Relaxed structures: Im-3m Fe(110) on P4/nmm BiOCl(001)

8 cells of Fe(110) on 3 of BiOCl(001), with [001] along [110]; the film is strained by +2.3% and −3.6% in the plane and +0.7% along its normal. The learned potential PET-MAD placed the film on the substrate, for up to three pairs of terminations. DFT then relaxed up to 6 Å on each side of the interface, with the rest of the substrate held and the rest of the film rigid, and the same atoms of each slab alone.

The interface (Bi18Cl18Fe48O18), relaxed in r2SCAN+rVV10:
102
Lattice="3.8929 3.8929 0 -7.7858 3.8929 0 0 0 46.08" pbc="T T F"
Cl -5.84 3.897 6.972
Cl -1.947 3.897 6.972
Cl 1.946 3.897 6.972
Bi -0.005 1.946 8.348
Bi -3.898 5.839 8.348
Bi -0.005 5.839 8.348
O -0.001 0.004 9.602
O -1.948 1.949 9.601
O 1.945 1.949 9.601
O -3.894 3.897 9.602
O -0.001 3.897 9.602
O -1.948 5.842 9.601
Bi -5.841 3.897 10.851
Bi -1.949 3.898 10.851
Bi 1.944 3.898 10.851
Cl -3.893 1.946 12.19
Cl 0 1.947 12.19
Cl -3.893 5.839 12.19
Cl -5.839 3.893 14.365
Cl -1.947 3.893 14.365
Cl 1.947 3.893 14.365
Bi -3.893 1.946 15.695
Bi 0 1.947 15.695
Bi -3.893 5.839 15.695
O 0 0 16.954
O -1.947 1.946 16.954
O 1.947 1.947 16.954
O -3.893 3.893 16.954
O 0 3.893 16.954
O -1.947 5.839 16.954
Bi -5.839 3.893 18.212
Bi -1.947 3.893 18.212
Bi 1.947 3.893 18.212
Cl -3.893 1.946 19.542
Cl 0 1.947 19.542
Cl -3.893 5.839 19.542
Cl -5.839 3.893 21.717
Cl -1.947 3.893 21.717
Cl 1.947 3.893 21.717
Bi -0.007 1.954 23.041
Bi -3.893 5.84 23.024
Bi 0.007 5.832 23.045
O 0.005 0.013 24.287
O -1.945 1.948 24.338
O 1.933 1.944 24.289
O -3.895 3.882 24.289
O 0 3.89 24.335
O -1.937 5.842 24.291
Bi -5.839 3.893 25.499
Bi -1.951 3.898 25.561
Bi 1.953 3.888 25.559
Cl -3.892 5.839 26.724
Cl 0.027 1.93 27.002
Cl -3.92 1.964 27.002
Fe -0.513 0.475 29.118
Fe 1.474 2.459 29.125
Fe -3.38 3.421 29.119
Fe -1.473 5.328 29.124
Fe -3.893 5.84 29.088
Fe -0.982 2.927 29.151
Fe 0.982 4.861 29.152
Fe -5.839 3.895 29.297
Fe 0.489 1.459 31.163
Fe -1.946 1.948 31.175
Fe -4.382 2.437 31.163
Fe 2.433 3.409 31.177
Fe 0 3.894 31.175
Fe -2.432 4.38 31.177
Fe -4.855 4.878 31.199
Fe -2.931 6.803 31.198
Fe -0.487 0.488 33.223
Fe 1.46 2.436 33.223
Fe -0.971 2.92 33.22
Fe -3.406 3.408 33.223
Fe -5.839 3.894 33.225
Fe 0.971 4.869 33.22
Fe -1.459 5.353 33.223
Fe -3.893 5.841 33.233
Fe 0.487 1.461 35.269
Fe -1.946 1.948 35.269
Fe -4.379 2.435 35.269
Fe 2.433 3.408 35.269
Fe 0 3.894 35.269
Fe -2.433 4.381 35.269
Fe -4.866 4.868 35.269
Fe -2.919 6.814 35.269
Fe -0.486 0.488 37.302
Fe 1.46 2.435 37.302
Fe -0.973 2.921 37.302
Fe -3.406 3.408 37.302
Fe -5.839 3.894 37.302
Fe 0.974 4.868 37.302
Fe -1.46 5.354 37.302
Fe -3.893 5.841 37.302
Fe 0.487 1.461 39.336
Fe -1.946 1.948 39.336
Fe -4.379 2.435 39.336
Fe 2.433 3.408 39.336
Fe 0 3.894 39.336
Fe -2.433 4.381 39.336
Fe -4.866 4.868 39.336
Fe -2.919 6.814 39.336

The strained slab of Im-3m Fe(110) alone (Fe48), relaxed in r2SCAN+rVV10:
48
Lattice="3.8929 3.8929 0 -7.7858 3.8929 0 0 0 24" pbc="T T F"
Fe -0.486 0.489 6.911
Fe 1.46 2.436 6.911
Fe -0.973 2.922 6.911
Fe -3.406 3.409 6.911
Fe -5.839 3.896 6.911
Fe 0.974 4.869 6.911
Fe -1.459 5.356 6.911
Fe -3.893 5.842 6.911
Fe 0.487 1.463 8.932
Fe -1.946 1.949 8.932
Fe -4.379 2.436 8.932
Fe 2.434 3.409 8.932
Fe 0 3.896 8.932
Fe -2.433 4.382 8.932
Fe -4.866 4.869 8.932
Fe -2.919 6.815 8.932
Fe -0.486 0.489 10.976
Fe 1.46 2.436 10.976
Fe -0.973 2.922 10.976
Fe -3.406 3.409 10.976
Fe -5.839 3.896 10.976
Fe 0.974 4.869 10.976
Fe -1.459 5.356 10.976
Fe -3.893 5.842 10.976
Fe 0.487 1.463 13.017
Fe -1.946 1.949 13.017
Fe -4.379 2.436 13.017
Fe 2.434 3.409 13.017
Fe 0 3.896 13.017
Fe -2.433 4.382 13.017
Fe -4.866 4.869 13.017
Fe -2.919 6.815 13.017
Fe -0.486 0.489 15.05
Fe 1.46 2.436 15.05
Fe -0.973 2.922 15.05
Fe -3.406 3.409 15.05
Fe -5.839 3.896 15.05
Fe 0.974 4.869 15.05
Fe -1.46 5.356 15.05
Fe -3.893 5.842 15.05
Fe 0.487 1.463 17.083
Fe -1.946 1.949 17.083
Fe -4.379 2.436 17.083
Fe 2.434 3.409 17.083
Fe 0 3.896 17.083
Fe -2.433 4.382 17.083
Fe -4.866 4.869 17.083
Fe -2.919 6.815 17.083
